Relaxed surfaces of Ba4Hf3O10 (I4/mmm)

Miller indices refer to the conventional cell with roughly a = 4.2 Å, c = 30.1 Å. A slab's termination, or an adsorbate's site, needn't be the most stable one. Unless it was free, the lattice is the bulk crystal's, which may come from another functional.

A (001) slab (4 Ba, 3 Hf and 10 O atoms), relaxed in r2SCAN+rVV10:
17
Lattice="4.1619 0 0 0 4.1619 0 0 0 28.3316" pbc="T T F"
O 0 0 7.921
Ba 2.081 2.081 8.044
Hf 0 0 9.955
O 2.081 0 9.984
O 0 2.081 9.984
O 0 0 12.083
Ba 2.081 2.081 12.105
Hf 0 0 14.166
O 2.081 0 14.166
O 0 2.081 14.166
O 0 0 16.249
Ba 2.081 2.081 16.227
O 2.081 0 18.348
O 0 2.081 18.348
Hf 0 0 18.377
Ba 2.081 2.081 20.287
O 0 0 20.411

A (101) slab (24 Ba, 18 Hf and 60 O atoms), relaxed in r2SCAN+rVV10 with the first 36 atoms held:
102
Lattice="8.3239 0 0 -2.081 15.172 0 0 0 28.1678" pbc="T T F"
Ba 0 12.267 12.023
Ba 4.162 12.267 12.023
O 2.081 14.316 12.306
O 6.243 14.316 12.306
Ba 2.081 1.192 12.59
Ba 6.243 1.192 12.59
O 0 3.269 12.878
O 4.162 3.269 12.878
Ba 2.081 5.212 13.146
Ba 6.243 5.212 13.146
O 2.081 7.824 13.508
O 6.243 7.824 13.508
O 0 9.905 13.796
Hf 2.081 9.879 13.793
O 4.162 9.905 13.796
Hf 6.243 9.879 13.793
O 2.081 11.966 14.082
O 6.243 11.966 14.082
O 0 14.03 14.368
Hf 2.081 14.03 14.368
O 4.162 14.03 14.368
Hf 6.243 14.03 14.368
O 0 0.922 14.653
O 4.162 0.922 14.653
Hf 0 3.009 14.942
O 2.081 2.984 14.939
Hf 4.162 3.009 14.942
O 6.243 2.984 14.939
O 0 5.065 15.227
O 4.162 5.065 15.227
Ba 0 7.677 15.589
Ba 4.162 7.677 15.589
O 2.081 9.619 15.858
O 6.243 9.619 15.858
Ba 0 11.697 16.145
Ba 4.162 11.697 16.145
Ba 0 13.059 8.089
O -1.834 15.033 8.241
O 1.836 15.035 8.241
Ba 6.24 1.609 8.579
Ba 2.081 1.72 8.616
O -0.018 3.949 8.765
O 4.181 3.94 8.763
Ba 2.078 5.725 9.146
Ba 6.245 5.71 9.126
O 0.001 10.509 9.343
O 2.064 8.334 9.673
O 6.26 8.336 9.672
O 4.162 10.44 9.657
Hf 6.232 10.349 9.767
Hf 2.092 10.35 9.768
O 1.972 12.48 9.866
O 6.353 12.48 9.865
Hf 2.104 14.546 10.169
Hf 6.219 14.546 10.168
O 4.162 14.671 10.268
O 0 14.575 10.355
O -0.017 1.494 10.524
O 4.178 1.493 10.526
Hf -0.006 3.553 10.772
O 2.081 3.555 10.807
Hf 4.167 3.554 10.771
O 6.243 3.56 10.812
O 0.005 5.639 11.102
O 4.156 5.64 11.092
Ba -0.002 8.18 11.469
Ba 4.164 8.183 11.465
O 2.028 10.272 11.716
O 6.296 10.272 11.716
O 2.155 13.713 16.465
O 6.168 13.717 16.466
Ba 2.078 0.675 16.79
Ba 6.245 0.679 16.777
O 0.001 2.64 17.003
O 4.161 2.61 16.994
Ba 2.071 4.691 17.293
Ba 6.253 4.693 17.294
O 2.07 7.261 17.586
O 6.256 7.263 17.588
O 4.162 9.365 17.831
O 0 9.283 17.878
Hf 2.053 9.334 17.987
Hf 6.272 9.337 17.987
O 2.186 11.433 18.311
O 6.139 11.438 18.309
O -0.001 13.448 18.438
Hf 2.068 13.532 18.407
Hf 6.254 13.541 18.409
O -0.009 0.369 18.708
O 4.172 0.356 18.712
O 4.162 13.367 18.794
Hf -0.001 2.519 18.963
Hf 4.163 2.493 18.953
O 4.16 4.498 19.05
O 2.078 2.418 19.07
O 6.245 2.428 19.067
O 0.001 4.543 19.089
Ba 4.163 7.074 19.535
Ba 0 7.215 19.641
O 2.279 8.839 19.925
O 6.045 8.843 19.926
Ba 4.163 10.881 20.053

A (110) slab (16 Ba, 12 Hf and 40 O atoms), relaxed in r2SCAN+rVV10:
68
Lattice="5.8859 0 0 -2.9429 15.0286 0 0 0 27.5718" pbc="T T F"
O 4.114 0 8.297
O 1.779 4.249 8.321
O -1.164 10.78 8.321
Ba 2.925 2.073 9.266
Ba -0.018 12.956 9.266
O 0.016 2.071 9.352
Ba 3.021 6.198 9.373
Ba 0.079 8.831 9.373
O 2.959 12.957 9.352
Hf 5.647 0 9.459
Hf 0.221 4.166 9.463
O -0.183 6.172 9.505
O 2.76 8.857 9.505
Hf 3.164 10.862 9.463
O 1.649 0 10.61
O 4.221 4.064 10.641
O 1.278 10.965 10.641
O 4.588 0 11.098
O 1.283 4.156 11.098
O -1.66 10.873 11.098
Hf 2.854 0 12.296
O 2.912 2.073 12.339
Hf 3.005 4.17 12.296
Ba 0.013 6.148 12.338
O 2.968 6.246 12.258
O 0.025 8.782 12.258
Ba 2.956 8.881 12.338
Hf 0.062 10.858 12.296
O -0.031 12.955 12.339
Ba -0.021 2.073 12.361
Ba 2.922 12.956 12.361
O 1.289 0 13.637
O 4.547 4.176 13.657
O 1.604 10.853 13.657
O 4.232 0 13.935
O 1.604 4.176 13.915
O -1.339 10.853 13.915
O -0.031 2.073 15.233
Ba 2.922 2.073 15.211
Ba 2.956 6.148 15.233
Ba 0.013 8.881 15.233
Ba -0.021 12.956 15.211
O 2.912 12.955 15.233
Hf 5.797 0 15.275
Hf 0.062 4.17 15.276
O 0.025 6.246 15.313
O 2.968 8.782 15.313
Hf 3.005 10.858 15.276
O 1.645 0 16.474
O 4.226 4.156 16.474
O 1.283 10.873 16.474
O 1.278 4.064 16.931
O -1.665 10.965 16.931
O 4.592 0 16.962
Hf 2.704 0 18.113
Hf 3.164 4.166 18.109
O 2.76 6.172 18.067
O -0.183 8.857 18.067
Hf 0.221 10.862 18.109
O 2.959 2.071 18.22
Ba 0.079 6.198 18.199
Ba 3.021 8.831 18.199
O 0.016 12.957 18.22
Ba -0.018 2.073 18.306
Ba 2.925 12.956 18.306
O 1.171 0 19.275
O 4.722 4.249 19.251
O 1.779 10.78 19.251

A (101) slab (24 Ba, 18 Hf and 60 O atoms), relaxed in r2SCAN+rVV10:
102
Lattice="8.3239 0 0 -2.081 15.172 0 0 0 28.1678" pbc="T T F"
O 0 0.693 7.96
Ba 1.905 2.329 8.317
Ba 6.419 2.326 8.318
O 0.004 4.39 8.455
O 4.155 4.674 8.45
Ba 2.085 6.362 8.863
Ba 6.239 6.357 8.852
O 2.09 8.903 9.438
O 6.233 8.882 9.426
O 0.002 10.978 9.443
O 4.16 10.987 9.445
Hf 6.241 10.924 9.55
Hf 2.083 10.937 9.551
O 6.245 13.023 9.731
O 2.08 13.075 9.744
Hf 6.244 15.047 9.748
O 4.161 2.021 9.832
O 2.113 0.091 9.924
O 6.211 0.091 9.923
Hf 2.081 15.047 10.092
O 0.001 2.07 10.315
Hf 4.162 4.112 10.394
Hf -0.001 4.139 10.491
O 2.086 4.102 10.498
O 6.238 4.096 10.491
O -0.005 6.21 10.755
O 4.167 6.161 10.853
Ba -0.002 8.793 11.217
Ba 4.164 8.784 11.22
O 2.082 10.824 11.499
O 6.242 10.784 11.51
Ba -0.043 12.821 11.699
Ba 4.205 12.821 11.699
O 2.081 14.943 12.026
O 6.243 14.87 11.982
Ba 2.017 1.733 12.277
Ba 6.307 1.733 12.277
O 4.165 3.706 12.501
O -0.004 3.879 12.581
Ba 2.104 5.777 12.847
Ba 6.22 5.776 12.849
O 2.077 8.4 13.249
O 6.246 8.406 13.374
O -0.001 10.489 13.549
O 4.163 10.48 13.547
Hf 2.081 10.444 13.566
Hf 6.243 10.472 13.617
O 2.083 12.541 13.846
O 6.241 12.551 13.79
Hf 6.243 14.605 13.998
O 0 14.601 14.084
O 4.162 14.601 14.084
Hf 2.081 14.597 14.17
O -0.002 1.489 14.322
O 4.164 1.479 14.378
O 2.082 3.541 14.619
Hf 0 3.586 14.602
Hf 4.161 3.558 14.551
O 6.242 3.55 14.62
O 4.159 5.624 14.794
O 0.004 5.63 14.919
Ba -0.023 8.254 15.32
Ba 4.185 8.255 15.318
O 2.085 10.151 15.586
O 6.24 10.325 15.667
Ba 0.064 12.297 15.891
Ba 4.098 12.297 15.89
O 6.243 14.259 16.141
O 2.081 14.332 16.186
Ba 2.124 1.21 16.469
Ba 6.2 1.209 16.468
O -0.001 3.206 16.669
O 4.163 3.246 16.658
Ba 6.241 5.246 16.948
Ba 2.083 5.238 16.951
O 6.238 7.869 17.315
O 2.086 7.82 17.413
O -0.005 9.928 17.67
Hf 2.082 9.891 17.677
O 4.167 9.934 17.677
Hf 6.243 9.919 17.773
O 2.08 11.96 17.853
Hf 6.243 14.156 18.076
O -0.032 13.939 18.244
O 4.194 13.939 18.245
O 6.244 12.01 18.336
O 0.001 0.955 18.423
O 4.16 1.008 18.437
Hf 2.08 14.155 18.42
Hf -0.002 3.093 18.617
Hf 4.163 3.107 18.618
O 6.245 3.043 18.723
O 2.079 3.052 18.724
O -0.009 5.127 18.73
O 4.172 5.148 18.742
Ba -0.004 7.668 19.305
Ba 4.166 7.674 19.316
O 6.25 9.356 19.718
O 2.077 9.64 19.713
Ba 0.176 11.701 19.851
Ba 3.985 11.705 19.85
O 2.081 13.337 20.208

A (310) slab (32 Ba, 24 Hf and 80 O atoms), relaxed in r2SCAN+rVV10 with the first 62 atoms held:
136
Lattice="13.1612 0 0 6.5806 15.0286 0 0 0 26.329" pbc="T T F"
Hf 10.529 0 11.19
Ba 3.948 2.068 11.19
O 10.529 2.084 11.19
Hf 10.529 4.191 11.19
Ba 3.948 6.126 11.19
O 10.529 6.266 11.19
O 3.948 8.763 11.19
Ba 10.529 8.903 11.19
Hf 17.11 10.838 11.19
O 17.11 12.945 11.19
Ba 10.529 12.961 11.19
O 1.974 0 11.848
O 8.555 0 11.848
O 1.974 4.165 11.848
O 8.555 4.165 11.848
O 8.555 10.864 11.848
O 15.135 10.864 11.848
Hf 6.581 0 12.506
O 6.581 2.084 12.506
Ba 13.161 2.068 12.506
Hf 6.581 4.191 12.506
Ba 13.161 6.126 12.506
O 6.581 6.266 12.506
O 13.161 8.763 12.506
Ba 6.581 8.903 12.506
Hf 13.161 10.838 12.506
O 13.161 12.945 12.506
Ba 6.581 12.961 12.506
O 4.606 0 13.164
O 11.187 0 13.164
O 4.606 4.165 13.164
O 11.187 4.165 13.164
O 11.187 10.864 13.164
O 17.768 10.864 13.164
Hf 2.632 0 13.823
O 2.632 2.084 13.823
Ba 9.213 2.068 13.823
Hf 2.632 4.191 13.823
Ba 9.213 6.126 13.823
O 15.793 6.266 13.823
O 9.213 8.763 13.823
Ba 15.793 8.903 13.823
Hf 9.213 10.838 13.823
O 9.213 12.945 13.823
Ba 15.793 12.961 13.823
O 0.658 0 14.481
O 7.239 0 14.481
O 7.239 4.165 14.481
O 13.819 4.165 14.481
O 7.239 10.864 14.481
O 13.819 10.864 14.481
Hf 11.845 0 15.139
Ba 5.264 2.068 15.139
O 11.845 2.084 15.139
Hf 11.845 4.191 15.139
Ba 5.264 6.126 15.139
O 11.845 6.266 15.139
O 5.264 8.763 15.139
Ba 11.845 8.903 15.139
Hf 5.264 10.838 15.139
O 18.426 12.945 15.139
Ba 11.845 12.961 15.139
O 13.361 4.247 8.098
O 6.781 10.781 8.098
O 7.253 0 8.175
O 5.888 5.816 8.239
O 12.468 9.213 8.239
O 5.398 2.121 8.392
O 11.979 12.907 8.392
Hf 5.392 0 8.61
Ba 11.959 6.144 8.622
Ba 5.379 8.884 8.622
Ba 11.822 2.203 8.748
Hf 5.125 4.084 8.694
Hf 11.705 10.945 8.694
Ba 18.403 12.825 8.748
O 10.014 0 9.25
O 9.969 4.185 9.205
O 16.549 10.844 9.205
O 3.341 0 9.279
O 3.308 4.32 9.281
O 9.889 10.708 9.281
Ba 8.091 1.915 9.684
Ba 14.671 13.114 9.684
O 1.251 2.053 9.83
Hf 14.422 4.219 9.761
Hf 7.841 10.81 9.761
O 7.831 12.975 9.83
Ba 7.966 6.093 9.85
Ba 14.546 8.936 9.85
Hf 1.452 0 9.975
O 14.294 6.302 10.012
O 7.714 8.726 10.012
O 12.558 0 10.407
O 5.842 0 10.535
O 5.928 4.121 10.491
O 12.509 10.908 10.491
O 12.527 4.114 10.676
O 5.946 10.914 10.676
O 9.852 0 15.637
O 3.278 0 15.847
O 3.364 4.014 15.76
O 9.84 4.157 15.847
O 16.421 10.871 15.847
O 9.945 11.015 15.76
Hf 7.792 4.144 16.359
Hf 14.373 10.885 16.359
O 8.08 2.116 16.496
O 14.661 12.913 16.496
Hf 8.005 0 16.614
Ba 1.196 2.215 16.622
Ba 14.418 6.046 16.648
O 8.101 6.156 16.601
O 14.681 8.873 16.601
Ba 7.837 8.982 16.648
Ba 7.777 12.814 16.622
O 5.946 0 16.982
O 12.394 0 17.131
O 5.926 4.047 17.063
O 12.328 4.228 17.102
O 5.748 10.8 17.102
O 12.507 10.982 17.063
O 3.948 6.208 17.437
O 10.529 8.821 17.437
Ba 10.556 6.235 17.518
Ba 3.975 8.794 17.518
Hf 4.153 0 17.599
Ba 10.613 1.96 17.619
Ba 17.194 13.068 17.619
Hf 3.876 4.174 17.662
Hf 10.456 10.855 17.662
O 3.793 1.945 17.924
O 10.373 13.084 17.924
O 9.065 0 18.249
O 2.028 4.201 18.194
O 8.609 10.827 18.194

A (211) slab (24 Ba, 18 Hf and 60 O atoms), relaxed in r2SCAN+rVV10 with the first 38 atoms held:
102
Lattice="9.3064 0 0 2.7919 15.0574 0 0 0 26.8167" pbc="T T F"
Ba 4.653 6.402 11.365
O 9.306 4.445 11.486
Ba 4.653 2.352 11.615
O 9.306 0.288 11.743
Ba 7.445 13.281 11.871
O 2.792 11.188 12.001
Ba 7.445 9.231 12.122
O 7.445 6.599 12.285
O 2.792 4.502 12.415
Hf 7.445 4.528 12.413
O 7.445 2.425 12.543
O 2.792 0.345 12.672
Hf 7.445 0.345 12.672
O 10.237 13.323 12.801
O 5.584 11.245 12.93
Hf 10.237 11.22 12.931
O 10.237 9.149 13.059
Ba 10.237 6.517 13.222
O 5.584 4.56 13.344
Ba 0.931 2.467 13.473
O 5.584 0.403 13.601
Ba 3.723 13.396 13.729
O 8.376 11.303 13.858
Ba 3.723 9.346 13.98
O 3.723 6.714 14.143
Hf 3.723 4.643 14.271
O 8.376 4.617 14.272
O 3.723 2.54 14.401
Hf 3.723 0.46 14.53
O 8.376 0.46 14.53
O 6.514 13.438 14.659
Hf 6.514 11.335 14.789
O 11.168 11.36 14.787
O 6.514 9.264 14.917
Ba 6.514 6.632 15.08
O 1.861 4.675 15.201
Ba 6.514 2.582 15.331
O 1.861 0.518 15.459
O 7.477 0.134 8.248
Ba 2.52 2.177 8.154
O 6.03 6.054 8.289
O 5.402 2.254 8.365
Ba 5.48 13.095 8.433
O 10.228 10.976 8.464
Ba 5.614 8.944 8.641
O 0.823 4.096 8.795
Hf 5.499 4.244 8.822
O 8.142 13.154 8.843
O 1.121 0.127 8.931
Hf 5.712 0.147 8.966
O 3.917 11.019 9.163
O 8.095 9.025 9.251
Hf 8.494 11.062 9.268
Ba 8.506 6.305 9.444
O 3.75 4.378 9.598
Ba 11.279 13.167 9.607
O 3.714 0.277 9.736
Ba 8.497 2.091 9.734
O 6.489 11.157 10.012
Ba 1.916 9.254 10.135
O 6.568 4.244 10.434
Hf 1.792 4.501 10.529
O 1.773 6.542 10.482
O 1.931 2.327 10.676
Hf 1.858 0.251 10.845
O 6.398 0.304 10.795
O 4.717 13.219 10.898
O 4.746 8.991 11.042
Hf 4.64 11.127 11.07
O 9.228 11.159 11.069
Ba 9.51 13.5 15.491
O 4.645 11.393 15.573
Ba 9.447 9.455 15.797
O 9.12 6.885 15.967
O 4.718 4.699 16.09
O 9.354 2.634 16.179
Hf 9.269 4.684 16.216
O 4.672 0.485 16.439
O 2.859 13.523 16.398
Hf 9.407 0.58 16.551
O 2.819 9.348 16.557
O 7.431 11.606 16.683
Hf 2.889 11.427 16.774
O 7.415 4.666 17.063
Ba 2.768 6.665 17.067
O 7.393 0.528 17.234
O 10.2 11.549 17.503
Ba 5.389 13.639 17.525
Ba 2.483 2.895 17.664
Ba 5.561 9.513 17.724
Hf 5.465 4.737 17.917
O 10.142 5.146 17.925
O 5.892 6.769 17.895
Hf 5.698 0.615 18.067
O 1.238 0.686 18.119
O 5.42 2.578 18.289
O 4.127 11.485 18.273
Hf 8.475 11.72 18.325
Ba 8.355 6.868 18.554
O 3.753 4.975 18.725
O 8.072 13.741 18.731
O 7.964 9.934 18.865

A (314) slab (32 Ba, 24 Hf and 80 O atoms), relaxed in r2SCAN+rVV10 with the first 58 atoms held:
136
Lattice="13.1612 0 0 -1.3161 15.2574 0 0 0 27.4916" pbc="T T F"
O 2.632 3.415 11.669
Ba 9.213 3.399 11.672
O 5.264 10.221 11.813
Ba 11.845 10.359 11.789
Hf 2.632 1.362 12.029
O 0.658 5.578 11.958
O 7.239 5.578 11.958
O 3.29 12.404 12.099
O 9.871 12.404 12.099
O 11.845 7.761 12.244
Ba 5.264 7.624 12.268
O 1.316 14.567 12.388
Ba 7.897 14.583 12.385
Hf 11.845 5.717 12.602
O 0.658 1.476 12.677
O 7.239 1.476 12.677
Hf 1.316 12.492 12.752
Ba 5.264 3.626 12.968
O 11.845 3.642 12.966
O 1.316 10.448 13.11
Ba 7.897 10.586 13.086
Hf 11.845 1.589 13.325
O 3.29 5.806 13.255
O 9.871 5.806 13.255
O -0.658 12.631 13.395
O 5.923 12.631 13.395
O 7.897 7.988 13.54
Ba 1.316 7.851 13.565
Ba 3.948 14.81 13.682
O 10.529 14.795 13.685
Hf 7.897 5.944 13.898
O 3.29 1.703 13.973
O 9.871 1.703 13.973
Hf 10.529 12.719 14.048
Ba 1.316 3.853 14.265
O 7.897 3.869 14.262
O 10.529 10.675 14.406
Ba 3.948 10.813 14.382
Hf 7.897 1.816 14.621
O 5.923 6.033 14.551
O 12.503 6.033 14.551
O 1.974 12.858 14.692
O 8.555 12.858 14.692
O 3.948 8.215 14.837
Ba 10.529 8.078 14.861
Ba 0 15.037 14.978
O 6.581 15.022 14.981
Hf 3.948 6.171 15.195
O 5.923 1.93 15.27
O 12.503 1.93 15.27
Hf 6.581 12.946 15.344
O 3.948 4.096 15.558
Ba 10.529 4.08 15.561
O 6.581 10.902 15.702
Ba 0 11.04 15.678
O 1.974 6.26 15.847
O 8.555 6.26 15.847
Hf 3.948 2.044 15.918
Ba 10.193 9.711 8.051
O 12.303 4.896 8.168
O 8.314 11.443 8.328
O 10.611 7.187 8.707
Ba 6.524 13.864 8.716
O 5.668 0.629 8.924
Hf 10.504 5.07 8.865
O 12.426 0.773 9.052
Ba 3.889 2.913 9.277
O 10.431 2.983 9.266
O 8.442 5.178 9.273
O 1.991 4.996 9.411
Ba 0.121 6.781 9.356
Ba 6.53 9.915 9.369
O 11.045 11.505 9.514
O 4.616 11.929 9.513
Hf 10.594 0.985 9.591
O 9.077 14.104 9.73
O 6.59 7.379 9.95
Ba 2.671 14.213 9.917
O 8.493 0.848 10.005
Ba 0.137 3.08 9.958
O 2.249 1.011 10.075
Hf 6.635 5.376 10.1
Hf 9.191 12.054 10.065
O 6.455 3.25 10.357
Hf 6.559 1.196 10.586
O 8.976 9.956 10.636
Ba 2.666 10.234 10.594
O 4.636 5.313 10.654
O 11.082 5.305 10.74
Ba -1.169 14.238 10.655
O 0.799 12.104 10.847
Ba 9.226 7.447 10.941
O 7.212 12.23 10.87
O 2.542 7.63 11.117
O 5.224 14.345 11.146
Hf 2.641 5.537 11.188
Hf 5.248 12.298 11.409
O 11.02 1.22 11.502
O 4.665 1.273 11.554
Ba 6.472 8.36 16.001
O 11.238 13.225 15.976
O 4.6 13.183 16.134
Ba 9.269 15.184 16.057
O -0.252 8.432 16.191
O 2.69 15.22 16.343
Hf 2.558 13.074 16.527
O 1.947 2.293 16.628
Hf 0.063 6.347 16.583
O 8.476 2.212 16.713
Ba 6.379 4.284 16.759
O 2.545 11.063 16.767
O 0.078 4.298 17.016
Hf -0.012 2.186 17.089
O 11.129 6.392 17.249
O 4.592 6.487 17.157
O 0.654 13.261 17.322
O 7.346 13.669 17.29
Ba 6.417 0.273 17.406
Ba 2.696 8.516 17.361
O 0.036 0.254 17.56
Ba 8.877 11.218 17.603
O 4.754 2.614 17.723
Hf 9.275 6.398 17.676
O 11.135 2.418 17.839
Hf 11.841 13.372 17.798
Ba 2.781 4.513 17.964
O 9.041 8.285 18.023
O 11.584 11.36 18.083
O 0.777 7.062 18.321
Hf 9.316 2.537 18.416
O 8.817 4.545 18.483
Ba 11.956 8.817 18.542
O 9.933 13.788 18.531
Hf 8.086 14.055 19.066
O 8.782 0.837 19.296
O 7.735 12.401 19.815
